Relaxed structures from a DFT study of an N vacancy near the interface of Si3N4 on the polar faces of GaN

They can include metastable forms and reference structures, such as a clean host or a free molecule. Learned potentials proposed many of the starting structures, and made any amorphous part.

A periodic cell (Ga75H21N145Si50, net moment 1 μB), relaxed in r2SCAN:
291
Lattice="11.4786 0 0 -0.4415 11.4701 0 -0.2932 -0.2245 23.9293" pbc="T T T"
H 7.264 10.303 0.019
N 10.137 1.22 0.445
N -0.005 6.619 0.572
N 9.165 4.396 0.71
N 1.669 0.426 0.841
N 6.974 1.965 0.796
N 6.113 4.977 0.777
N 2.15 8.851 0.83
N 10.521 9.628 0.78
N 4.285 11.1 0.8
N 3.805 2.7 0.869
N 0.733 3.56 0.859
N 3.036 5.771 0.861
N 8.283 7.351 0.934
N 5.245 8.078 0.89
N 7.403 10.402 1.012
Ga 8.719 2.492 1.259
Ga 9.218 10.968 1.319
Ga 6.517 0.273 1.448
Ga 0.382 1.669 1.364
Ga 5.671 3.166 1.412
Ga 10.926 4.869 1.443
Ga 4.732 6.26 1.412
Ga 1.764 7.025 1.362
Ga 10.11 7.839 1.359
Ga 0.824 10.176 1.384
Ga 3.348 0.893 1.479
Ga 2.558 4.085 1.475
Ga 7.826 5.558 1.469
Ga 3.9 9.337 1.49
Ga 6.98 8.614 1.554
N 0.348 1.741 3.339
N 8.789 2.505 3.271
N 1.684 7.091 3.346
N 10.098 7.85 3.313
N 9.216 10.94 3.294
N 6.528 0.2 3.399
N 3.463 0.948 3.418
N 5.646 3.26 3.369
N 2.56 4.005 3.411
N 10.958 4.833 3.355
N 7.868 5.55 3.385
N 4.806 6.318 3.38
N 3.903 9.366 3.408
N 0.807 10.124 3.357
N 6.995 8.615 3.458
Ga 1.671 0.451 3.991
Ga 10.084 1.239 3.993
Ga 7.007 1.999 3.959
Ga 3.894 2.739 4.027
Ga 0.795 3.509 4.002
Ga 9.202 4.267 3.988
Ga 6.095 5.03 4.016
Ga 3.016 5.809 3.979
Ga -0.058 6.605 4.016
Ga 8.345 7.337 4.013
Ga 2.115 8.863 4.013
Ga 10.524 9.649 3.972
Ga 7.452 10.431 3.999
Ga 5.224 8.085 4.051
Ga 4.341 11.16 4.052
N 7.014 1.999 5.926
N 9.221 4.279 5.935
N 3.023 5.81 5.938
N 8.351 7.348 5.95
N 10.531 9.655 5.926
N 7.462 10.425 5.947
N 1.689 0.467 5.956
N 10.096 1.232 5.953
N 3.907 2.755 5.972
N 0.812 3.517 5.953
N 6.122 5.037 5.953
N -0.063 6.588 5.958
N 5.234 8.102 5.983
N 2.133 8.882 5.959
N 4.35 11.171 5.992
Ga 6.571 0.221 6.586
Ga 3.451 0.979 6.609
Ga 0.382 1.742 6.621
Ga 8.769 2.5 6.589
Ga 5.679 3.251 6.589
Ga 2.58 4.029 6.597
Ga 10.986 4.795 6.591
Ga 7.891 5.559 6.558
Ga 4.788 6.3 6.58
Ga 1.716 7.091 6.581
Ga 10.111 7.886 6.593
Ga 7.018 8.635 6.557
Ga 3.9 9.382 6.594
Ga 0.811 10.159 6.606
Ga 9.223 10.92 6.604
N 6.574 0.219 8.543
N 8.778 2.51 8.54
N 5.683 3.249 8.538
N 11.01 4.801 8.542
N 7.901 5.574 8.493
N 4.802 6.286 8.519
N 1.73 7.096 8.517
N 10.133 7.917 8.538
N 7.032 8.644 8.495
N 3.912 9.375 8.531
N 3.46 0.991 8.557
N 0.402 1.745 8.588
N 2.59 4.028 8.553
N 0.827 10.164 8.567
N 9.234 10.922 8.562
Ga 9.227 4.313 9.133
Ga 6.151 5.027 9.144
Ga -0.039 6.612 9.134
Ga 8.363 7.362 9.104
Ga 5.266 8.084 9.072
Ga 4.342 11.175 9.139
Ga 10.107 1.239 9.193
Ga 7.012 2.001 9.19
Ga 3.915 2.769 9.219
Ga 0.85 3.525 9.246
Ga 3.026 5.811 9.179
Ga 2.141 8.872 9.181
Ga 7.462 10.419 9.171
Ga 1.724 0.458 9.256
Ga 10.564 9.691 9.276
N 8.392 7.38 11.016
N 5.303 8.041 10.985
N 10.096 1.252 11.132
N 9.234 4.354 11.057
N 6.178 5.003 11.096
N 3.022 5.818 11.123
N -0.038 6.648 11.054
N 2.165 8.853 11.127
N 7.452 10.426 11.141
N 4.317 11.145 11.066
N 1.743 0.449 11.215
N 7.023 2.001 11.162
N 3.925 2.788 11.177
N 0.855 3.539 11.249
N 10.584 9.754 11.31
Ga 4.82 6.266 11.644
Ga 7.044 8.602 11.633
Ga 3.983 9.314 11.572
Ga 6.501 0.196 11.709
Ga 8.815 2.576 11.701
Ga 10.995 4.883 11.668
Ga 7.907 5.634 11.715
Ga 10.123 7.914 11.741
Ga 0.387 1.714 11.849
Ga 5.691 3.254 11.787
Ga 1.696 7.075 11.784
Ga 3.503 0.982 11.858
Ga 2.63 4.078 11.936
Ga 9.158 11.009 11.858
Ga 0.971 10.143 11.98
H 3.647 1.122 13.418
H 0.296 1.463 13.386
N 9.068 2.935 13.548
N 5.017 6.152 13.546
N 7.056 8.294 13.516
N 4.189 8.79 13.464
N 6.151 0.134 13.551
N 10.856 5.227 13.609
N 8.127 5.758 13.64
N 10.021 7.832 13.645
N 1.445 7.198 13.719
N 2.95 4.348 13.817
H 4.394 9.729 13.85
N 9.075 -0.018 13.941
N 5.607 3.236 13.936
N 1.676 9.89 13.896
H 0.04 4.548 14.017
Si 5.544 7.675 14.038
H 6.573 3.539 14.121
Si 9.219 4.565 14.089
Si 8.423 7.416 14.146
Si -0.174 6.878 14.289
Si 2.546 8.426 14.281
Si 4.532 4.763 14.4
H 0.5 2.592 14.464
H 9.357 10.919 14.469
Si 5.729 1.465 14.623
Si 6.994 11.226 14.618
Si 8.946 1.706 14.723
N 0.582 3.349 15.145
N 7.364 1.423 15.311
Si 2.16 3.962 15.28
Si 1.043 10.476 15.323
N 1.637 0.686 15.625
N 9.249 4.254 15.747
N 10.802 10.535 15.702
N 5.548 7.765 15.751
N 4.729 0.633 15.882
N 10.2 1.749 15.939
N 3.365 2.863 15.906
N 8.369 7.838 15.862
N 6.562 10.216 15.902
N -0.444 6.807 16.039
Si 10.67 3.394 16.188
N 4.62 5.039 16.165
Si 4.002 8.248 16.227
Si -0.014 0.685 16.328
Si 3.091 1.272 16.309
H 9.067 5.014 16.39
N 1.858 5.293 16.371
Si 6.915 8.596 16.411
Si 9.71 7.562 16.912
N 1.355 9.633 16.916
Si 5.228 10.944 16.851
H 6.358 2.228 17.139
Si 4.473 3.539 17.058
Si 3.302 5.665 17.236
Si 0.434 5.763 17.179
N 4.071 9.691 17.247
Si -0.277 10.03 17.315
N 3.196 7.369 17.47
N 11.062 4.192 17.63
N 5.616 2.492 17.792
N 2.607 1.454 17.946
H 6.734 5.982 17.855
Si 2.586 8.975 17.937
N -0.061 0.177 18.043
N 10.229 8.868 17.971
N 9.329 6.384 18.095
N 6.975 8.769 18.122
N 6.751 0.131 18.167
H 2.052 0.707 18.348
N 3.404 4.196 18.26
H 8.781 2.063 18.539
N 0.556 6.731 18.66
Si 7.859 5.929 18.811
Si 7.282 10.353 18.866
N 9.66 2.147 19.047
Si 2.654 2.829 18.964
Si 10.028 3.845 19.046
Si 5.819 1.282 19.16
Si 10.361 0.623 19.396
N 8.309 4.362 19.354
Si 10.496 6.482 19.39
N 8.905 10.657 19.486
N 2.046 8.844 19.563
Si 6.407 8.093 19.668
Si 10.032 9.273 19.667
N 4.878 -0.113 19.943
Si 4.273 6.12 19.93
N 1.274 3.03 20.001
N 3.809 2.294 20.11
N 10.855 4.941 20.097
Si 1.538 7.237 20.063
N 7.423 6.844 20.232
N 4.793 7.88 20.214
N 5.453 4.798 20.304
N 9.833 7.739 20.336
N 6.562 9.721 20.306
N 6.394 2.371 20.437
N 2.514 5.844 20.357
N 2.075 0.311 20.542
Si 7.103 3.948 20.485
Si 1.046 4.638 20.648
N -0.134 9.872 20.692
Si 1.617 10.069 20.734
Si 3.709 0.728 20.797
Si 4.709 9.722 20.831
Si 4.907 3.27 20.856
N 10.937 0.934 21.131
Si 1.076 1.599 21.073
H -0.511 10.7 21.171
Si 8.616 7.346 21.473
N 0.625 7.357 21.637
H 0.074 8.216 21.577
N 3.071 9.873 21.776
Si 7.203 10.073 21.903
N 8.323 0.256 22.155
N 7.344 4.243 22.213
N 8.135 8.723 22.32
N 0.705 4.819 22.353
N 9.482 6.01 22.39
N 5.482 10.142 22.409
H 7.522 0.802 22.493
N 4.04 0.941 22.471
Si 9.76 1.238 22.502
N 10.084 3.013 22.538
N 4.482 3.605 22.478
N 1.629 2.291 22.561
H 5.485 6.106 22.585
Si -0.235 6.222 22.694
Si 8.94 4.372 22.867
Si 5.766 4.703 22.957
Si 4.013 10.834 22.986
Si 3.377 2.386 23.084
Si 0.334 3.337 23.071
H 1.921 8.629 23.737
H 10.161 9.389 23.688
H 4.991 7.911 23.8
H 7.94 7.276 23.852

A periodic cell (Ga75H21N145Si50, charge -1), relaxed in r2SCAN:
291
Lattice="11.4786 0 0 -0.4415 11.4701 0 -0.2932 -0.2245 23.9293" pbc="T T T"
H 7.193 10.344 0.03
N 10.175 1.228 0.465
N 0.002 6.614 0.558
N 9.167 4.398 0.671
N 6.992 1.972 0.803
N 6.134 5.002 0.761
N 2.162 8.854 0.824
N 10.538 9.633 0.778
N 4.326 11.09 0.83
N 1.691 0.429 0.854
N 3.82 2.718 0.88
N 0.743 3.555 0.864
N 3.044 5.775 0.855
N 8.297 7.361 0.923
N 5.257 8.083 0.879
N 7.417 10.413 1.014
Ga 8.741 2.497 1.243
Ga 1.766 7.026 1.348
Ga 10.123 7.843 1.346
Ga 9.233 10.974 1.31
Ga 0.403 1.669 1.38
Ga 5.688 3.185 1.394
Ga 10.927 4.868 1.42
Ga 4.742 6.265 1.401
Ga 0.837 10.18 1.38
Ga 6.542 0.287 1.474
Ga 3.374 0.9 1.469
Ga 2.563 4.091 1.472
Ga 7.844 5.566 1.452
Ga 6.993 8.623 1.542
Ga 3.91 9.334 1.493
N 0.349 1.746 3.347
N 8.79 2.514 3.264
N 10.952 4.838 3.337
N 1.68 7.096 3.335
N 10.095 7.856 3.304
N 9.214 10.945 3.289
N 6.532 0.211 3.414
N 3.468 0.955 3.413
N 5.649 3.272 3.358
N 2.557 4.014 3.408
N 7.869 5.557 3.371
N 4.805 6.325 3.37
N 6.993 8.621 3.448
N 3.901 9.368 3.408
N 0.806 10.129 3.353
Ga 1.674 0.456 3.984
Ga 10.08 1.245 3.986
Ga 7.008 2.014 3.958
Ga 3.896 2.749 4.016
Ga 0.791 3.52 3.994
Ga 9.199 4.275 3.981
Ga 6.095 5.04 4.007
Ga 3.013 5.817 3.97
Ga -0.064 6.609 4.003
Ga 8.341 7.343 4.003
Ga 5.223 8.089 4.045
Ga 2.111 8.866 4.007
Ga 10.52 9.655 3.965
Ga 7.453 10.435 3.998
Ga 4.34 11.165 4.048
N 1.675 0.476 5.948
N 10.077 1.239 5.944
N 6.999 2.007 5.924
N 0.797 3.53 5.942
N 9.203 4.288 5.928
N 6.108 5.046 5.946
N 3.01 5.819 5.928
N -0.081 6.596 5.944
N 8.332 7.355 5.939
N 10.511 9.662 5.918
N 7.446 10.429 5.943
N 3.895 2.765 5.961
N 5.221 8.107 5.975
N 2.118 8.888 5.95
N 4.338 11.177 5.983
Ga 6.555 0.226 6.586
Ga 3.44 0.988 6.596
Ga 0.362 1.754 6.606
Ga 8.753 2.509 6.586
Ga 5.664 3.26 6.586
Ga 2.566 4.038 6.588
Ga 10.967 4.804 6.585
Ga 7.874 5.567 6.558
Ga 4.773 6.308 6.578
Ga 1.698 7.096 6.57
Ga 10.089 7.891 6.583
Ga 7.001 8.641 6.558
Ga 3.887 9.388 6.584
Ga 0.792 10.167 6.593
Ga 9.203 10.929 6.6
N 6.545 0.221 8.54
N 3.44 1 8.538
N 8.748 2.519 8.534
N 5.657 3.255 8.531
N 2.564 4.037 8.54
N 10.977 4.812 8.532
N 7.87 5.584 8.491
N 4.774 6.296 8.515
N 1.697 7.1 8.502
N 10.09 7.922 8.524
N 6.998 8.65 8.492
N 3.888 9.384 8.513
N 0.792 10.175 8.548
N 0.363 1.766 8.565
N 9.195 10.937 8.553
Ga 9.195 4.321 9.132
Ga 6.118 5.034 9.148
Ga -0.076 6.625 9.122
Ga 8.322 7.373 9.118
Ga 5.234 8.094 9.081
Ga 4.312 11.179 9.14
Ga 1.691 0.484 9.215
Ga 10.076 1.249 9.194
Ga 6.985 2.003 9.188
Ga 3.887 2.777 9.214
Ga 0.823 3.542 9.238
Ga 2.997 5.819 9.178
Ga 2.118 8.881 9.152
Ga 7.428 10.419 9.184
Ga 10.52 9.697 9.252
N -0.095 6.667 11.036
N 8.327 7.392 11.029
N 5.25 8.054 10.991
N 10.057 1.263 11.135
N 9.192 4.359 11.054
N 6.131 5.001 11.092
N 2.979 5.83 11.117
N 2.126 8.869 11.081
N 4.275 11.147 11.067
N 1.694 0.495 11.151
N 6.99 1.992 11.153
N 3.888 2.792 11.164
N 0.823 3.566 11.231
N 7.406 10.417 11.152
N 10.514 9.76 11.261
Ga 3.935 9.318 11.597
Ga 6.46 0.192 11.72
Ga 8.773 2.584 11.712
Ga 10.954 4.9 11.658
Ga 7.858 5.637 11.72
Ga 4.779 6.281 11.662
Ga 10.062 7.927 11.745
Ga 6.971 8.598 11.695
Ga 3.45 0.986 11.844
Ga 0.354 1.746 11.837
Ga 5.656 3.239 11.777
Ga 1.646 7.097 11.75
Ga 0.887 10.184 11.848
Ga 2.601 4.088 11.948
Ga 9.108 11.017 11.865
H 3.597 1.117 13.402
H 0.29 1.547 13.379
N 4.985 6.133 13.536
N 4.087 8.78 13.51
N 6.126 0.088 13.559
N 8.991 2.945 13.564
N 10.813 5.247 13.584
N 8.073 5.755 13.632
N 9.936 7.848 13.646
N 6.939 8.282 13.575
N 1.366 7.288 13.666
N 1.515 10.042 13.673
N 2.98 4.306 13.815
N 9.043 -0.026 13.947
N 5.608 3.161 13.908
H 4.343 9.699 13.912
H 0.016 4.594 14.013
H 6.582 3.436 14.096
Si 9.176 4.579 14.09
Si 8.333 7.413 14.167
Si 5.423 7.639 14.179
Si 2.381 8.611 14.159
Si -0.231 6.909 14.268
Si 4.584 4.696 14.353
H 0.63 2.734 14.513
H 9.349 10.937 14.484
Si 5.703 1.392 14.648
Si 6.963 11.157 14.638
Si 8.911 1.701 14.736
Si 0.915 10.62 15.118
N 0.637 3.507 15.181
N 7.338 1.364 15.335
Si 2.238 4.101 15.351
N 1.607 0.788 15.578
N 10.715 10.665 15.628
N 9.249 4.316 15.754
N 4.679 0.542 15.908
N 10.207 1.844 15.909
N 5.407 7.588 15.874
N 8.313 7.797 15.88
N 6.465 10.114 15.879
N 3.337 2.886 15.983
N -0.42 6.814 16.015
N 4.701 5.015 16.076
Si 10.695 3.486 16.169
Si -0.023 0.77 16.313
Si 3.08 1.273 16.322
H 9.08 5.097 16.374
N 2.1 5.525 16.37
Si 6.778 8.477 16.433
Si 2.828 8.774 16.407
Si 3.763 6.489 16.64
N 1.328 9.65 16.559
Si 9.71 7.559 16.876
Si 5.194 10.831 16.895
H 6.328 2.249 17.072
Si 4.426 3.614 17.086
Si 0.597 5.847 17.152
Si -0.222 10.051 17.184
N 4.059 9.582 17.478
N -0.34 4.251 17.606
N 5.621 2.521 17.759
H 6.738 6.044 17.851
N 10.303 8.881 17.875
N 0.02 0.203 17.988
N 2.694 1.322 17.989
N 6.808 0.124 18.122
N 9.331 6.412 18.089
N 7.048 8.816 18.126
H 2.181 0.533 18.357
N 3.406 4.033 18.394
N 4.037 6.69 18.358
H 8.814 2.045 18.59
N 0.576 6.764 18.646
Si 7.853 5.982 18.807
Si 3.8 8.377 18.78
Si 7.419 10.411 18.82
N 9.724 2.166 19.031
Si 2.651 2.662 19.036
Si 10.05 3.872 18.988
Si 5.919 1.31 19.092
N 8.299 4.389 19.304
Si 10.47 0.646 19.366
Si 3.888 5.327 19.41
Si 10.524 6.483 19.353
N 9.049 10.68 19.413
N 2.273 8.635 19.619
Si 10.142 9.264 19.571
Si 6.522 8.249 19.689
N 4.999 0.022 19.956
N 1.197 2.904 19.981
N 10.839 4.937 20.078
Si 1.575 7.109 20.065
N 4.879 8.442 20.074
N 5.377 4.688 20.171
N 3.711 2.274 20.306
N 2.387 5.592 20.319
N 7.399 6.901 20.256
N 9.858 7.756 20.292
N 6.804 9.877 20.338
N 6.443 2.347 20.413
Si 7.071 3.964 20.399
N 0.026 9.799 20.548
N 2.143 0.236 20.565
Si 0.984 4.52 20.629
Si 1.785 9.971 20.66
Si 4.955 10.002 20.83
Si 3.756 0.674 20.891
Si 4.942 3.179 20.892
Si 1.13 1.519 21.098
H -0.34 10.617 21.053
N 11.001 0.866 21.152
Si 8.664 7.375 21.458
H 0.153 8.178 21.542
N 0.658 7.294 21.628
N 3.24 9.989 21.739
Si 7.371 10.132 21.943
N 7.338 4.271 22.144
N 8.42 0.303 22.175
N 0.678 4.772 22.343
N 9.492 6.011 22.364
N 8.24 8.742 22.357
N 5.64 10.264 22.445
H 7.605 0.832 22.5
Si 9.837 1.241 22.499
N 10.099 2.997 22.527
N 4.553 3.593 22.505
H 5.48 6.115 22.523
N 4.105 0.955 22.551
N 1.658 2.269 22.577
Si -0.227 6.19 22.674
Si 8.939 4.369 22.815
Si 5.787 4.73 22.937
Si 4.116 10.859 23.022
Si 3.408 2.402 23.09
Si 0.349 3.307 23.076
H 1.93 8.632 23.732
H 10.164 9.387 23.687
H 7.963 7.293 23.841
H 4.993 7.907 23.789

A periodic cell (Ga75H21N145Si50, net moment 1 μB), relaxed in r2SCAN:
291
Lattice="11.4786 0 0 -0.4415 11.4701 0 -0.2932 -0.2245 23.9293" pbc="T T T"
H 7.192 10.343 0.033
N 10.179 1.231 0.462
N 0.009 6.616 0.557
N 9.171 4.401 0.67
N 1.694 0.432 0.849
N 6.994 1.972 0.801
N 6.137 5.003 0.76
N 2.165 8.857 0.828
N 10.541 9.635 0.782
N 4.329 11.095 0.831
N 3.827 2.723 0.877
N 0.75 3.557 0.861
N 3.048 5.778 0.854
N 8.301 7.362 0.924
N 5.26 8.085 0.883
N 7.42 10.413 1.015
Ga 8.742 2.499 1.247
Ga 9.236 10.975 1.314
Ga 0.407 1.671 1.381
Ga 5.693 3.186 1.401
Ga 10.932 4.868 1.422
Ga 4.744 6.267 1.405
Ga 1.772 7.029 1.355
Ga 10.126 7.845 1.35
Ga 0.84 10.184 1.384
Ga 6.546 0.289 1.481
Ga 3.375 0.904 1.472
Ga 2.569 4.094 1.476
Ga 7.847 5.568 1.455
Ga 6.996 8.623 1.548
Ga 3.913 9.336 1.497
N 0.349 1.746 3.347
N 8.791 2.514 3.266
N 10.953 4.838 3.339
N 1.68 7.096 3.34
N 10.095 7.855 3.307
N 9.213 10.945 3.292
N 6.532 0.21 3.419
N 3.467 0.956 3.415
N 5.65 3.271 3.362
N 2.558 4.014 3.411
N 7.869 5.557 3.374
N 4.805 6.324 3.374
N 3.901 9.369 3.412
N 0.806 10.129 3.357
N 6.993 8.62 3.452
Ga 1.674 0.456 3.987
Ga 10.08 1.244 3.987
Ga 7.008 2.013 3.962
Ga 3.895 2.748 4.019
Ga 0.79 3.519 3.995
Ga 9.199 4.274 3.983
Ga 6.095 5.04 4.011
Ga 3.013 5.817 3.974
Ga -0.065 6.608 4.006
Ga 8.34 7.342 4.007
Ga 5.223 8.089 4.048
Ga 2.11 8.867 4.011
Ga 10.52 9.655 3.968
Ga 7.452 10.433 4.002
Ga 4.339 11.164 4.051
N 10.075 1.236 5.947
N 6.997 2.002 5.928
N 0.792 3.527 5.946
N 9.2 4.286 5.931
N 3.006 5.817 5.934
N -0.085 6.593 5.95
N 8.327 7.352 5.944
N 10.508 9.659 5.924
N 7.442 10.424 5.949
N 1.671 0.473 5.952
N 3.891 2.761 5.965
N 6.104 5.043 5.951
N 5.216 8.104 5.98
N 2.114 8.886 5.957
N 4.333 11.173 5.988
Ga 6.551 0.221 6.586
Ga 3.435 0.983 6.597
Ga 0.358 1.751 6.608
Ga 8.75 2.506 6.585
Ga 5.66 3.256 6.584
Ga 2.561 4.035 6.586
Ga 10.963 4.802 6.586
Ga 7.87 5.565 6.559
Ga 4.769 6.307 6.58
Ga 1.693 7.093 6.572
Ga 10.083 7.889 6.586
Ga 6.995 8.636 6.562
Ga 3.883 9.384 6.588
Ga 0.788 10.165 6.596
Ga 9.199 10.927 6.602
N 6.537 0.211 8.545
N 3.432 0.992 8.543
N 8.744 2.513 8.536
N 5.652 3.247 8.533
N 2.558 4.032 8.542
N 10.97 4.809 8.537
N 7.863 5.58 8.496
N 4.767 6.293 8.523
N 1.688 7.096 8.509
N 10.079 7.918 8.532
N 6.987 8.643 8.502
N 3.88 9.377 8.523
N 0.358 1.76 8.572
N 0.785 10.171 8.557
N 9.188 10.932 8.56
Ga 9.187 4.314 9.13
Ga 6.111 5.027 9.141
Ga -0.086 6.621 9.122
Ga 8.311 7.368 9.122
Ga 5.224 8.09 9.091
Ga 4.304 11.171 9.141
Ga 1.684 0.479 9.221
Ga 10.069 1.246 9.195
Ga 6.981 1.992 9.179
Ga 3.879 2.769 9.203
Ga 0.816 3.538 9.235
Ga 2.989 5.814 9.174
Ga 2.108 8.876 9.154
Ga 7.421 10.411 9.184
Ga 10.512 9.692 9.251
N -0.11 6.665 11.042
N 8.308 7.388 11.041
N 5.232 8.047 11.013
N 10.049 1.26 11.142
N 6.985 1.973 11.148
N 9.18 4.35 11.055
N 6.12 4.99 11.09
N 2.969 5.824 11.12
N 2.111 8.862 11.093
N 4.263 11.134 11.073
N 1.685 0.489 11.168
N 3.878 2.78 11.157
N 0.816 3.565 11.234
N 7.398 10.403 11.159
N 10.505 9.753 11.27
Ga 10.941 4.894 11.649
Ga 3.914 9.31 11.603
Ga 6.453 0.177 11.714
Ga 8.76 2.577 11.712
Ga 5.652 3.219 11.745
Ga 7.846 5.626 11.714
Ga 4.768 6.263 11.657
Ga 1.634 7.087 11.743
Ga 10.044 7.923 11.745
Ga 6.955 8.593 11.705
Ga 3.446 0.98 11.842
Ga 0.344 1.746 11.841
Ga 0.874 10.177 11.847
Ga 2.599 4.077 11.933
Ga 9.1 11.013 11.86
H 3.62 1.11 13.405
H 0.27 1.577 13.388
N 4.984 6.101 13.543
N 6.113 0.046 13.556
N 8.941 2.946 13.572
N 10.783 5.247 13.576
N 8.044 5.75 13.632
N 6.898 8.273 13.605
N 4.043 8.754 13.551
N 1.346 7.267 13.672
N 9.906 7.848 13.656
N 1.492 10.021 13.7
N 3.017 4.276 13.802
N 5.625 3.116 13.879
H 4.315 9.679 13.931
N 9.027 -0.032 13.95
H -0.004 4.604 14.002
H 6.607 3.369 14.056
Si 9.149 4.578 14.092
Si 8.305 7.398 14.169
Si 5.381 7.616 14.162
Si 2.336 8.581 14.179
Si 4.633 4.628 14.325
Si -0.259 6.902 14.26
H 0.654 2.792 14.505
H 9.341 10.941 14.485
Si 5.685 1.356 14.627
Si 6.952 11.127 14.634
Si 8.888 1.697 14.737
Si 0.87 10.665 15.103
N 0.657 3.562 15.179
N 7.316 1.328 15.339
Si 2.269 4.128 15.329
N 1.58 0.828 15.55
N 10.679 10.705 15.618
N 9.254 4.348 15.759
N 4.655 0.523 15.902
N 10.201 1.89 15.889
N 5.312 7.544 15.891
N 8.279 7.763 15.89
N 6.422 10.071 15.87
N 3.339 2.894 15.98
N -0.397 6.833 16.011
N 4.843 4.919 16.066
Si 10.706 3.529 16.161
Si -0.043 0.817 16.304
Si 3.058 1.282 16.308
N 2.216 5.611 16.325
H 9.083 5.136 16.37
Si 6.752 8.454 16.452
Si 2.762 8.941 16.463
Si 4.012 6.375 16.6
N 1.293 9.76 16.595
Si 9.71 7.559 16.873
Si 5.198 10.844 16.9
H 6.341 2.206 17.074
Si 4.457 3.558 17.092
Si 0.666 5.897 17.137
Si -0.283 10.11 17.183
N 4.044 9.597 17.5
N -0.289 4.279 17.593
N 5.63 2.473 17.76
H 6.763 6.047 17.856
N 10.288 8.899 17.86
N -0.011 0.24 17.976
N 2.675 1.331 17.972
N 6.81 0.109 18.119
N 9.348 6.416 18.087
N 7.025 8.802 18.132
N 4.063 6.711 18.302
H 2.188 0.535 18.361
N 3.419 4.038 18.37
H 8.809 2.091 18.618
N 0.601 6.797 18.633
Si 7.875 5.986 18.815
Si 3.816 8.382 18.802
Si 7.419 10.401 18.825
N 9.736 2.193 19.025
Si 2.656 2.668 19.026
Si 10.083 3.894 18.978
Si 5.926 1.296 19.107
N 8.323 4.397 19.304
Si 10.549 6.496 19.342
Si 10.459 0.667 19.373
Si 3.899 5.332 19.388
N 9.049 10.687 19.409
N 2.291 8.642 19.618
Si 10.148 9.273 19.57
Si 6.533 8.24 19.71
N 5.009 0.01 19.96
N 1.214 2.915 19.979
N 5.388 4.696 20.136
N 10.87 4.957 20.067
Si 1.585 7.123 20.073
N 4.887 8.421 20.092
N 3.741 2.27 20.27
N 2.407 5.608 20.296
N 7.419 6.899 20.261
N 9.874 7.762 20.284
N 6.808 9.869 20.342
N 6.457 2.353 20.408
Si 7.095 3.965 20.399
N 0.039 9.811 20.529
N 2.155 0.245 20.558
Si 1.005 4.53 20.63
Si 1.796 9.983 20.662
Si 4.956 9.993 20.846
Si 3.768 0.68 20.887
Si 4.953 3.191 20.877
H -0.328 10.631 21.033
N 11.006 0.873 21.145
Si 1.138 1.526 21.096
Si 8.687 7.378 21.463
H 0.165 8.184 21.544
N 0.671 7.301 21.626
N 3.247 9.991 21.741
Si 7.381 10.137 21.948
N 7.346 4.277 22.14
N 8.426 0.31 22.168
N 0.698 4.779 22.339
N 9.509 6.012 22.358
N 8.259 8.749 22.35
N 5.647 10.264 22.449
H 7.612 0.836 22.504
N 4.116 0.963 22.544
Si 9.843 1.247 22.508
N 10.111 3.004 22.522
N 4.556 3.603 22.486
H 5.489 6.115 22.515
N 1.67 2.274 22.57
Si -0.212 6.194 22.68
Si 8.948 4.373 22.818
Si 5.794 4.733 22.94
Si 4.122 10.867 23.028
Si 3.419 2.409 23.09
Si 0.361 3.313 23.075
H 1.933 8.634 23.737
H 10.168 9.389 23.69
H 7.965 7.29 23.842
H 4.995 7.906 23.793
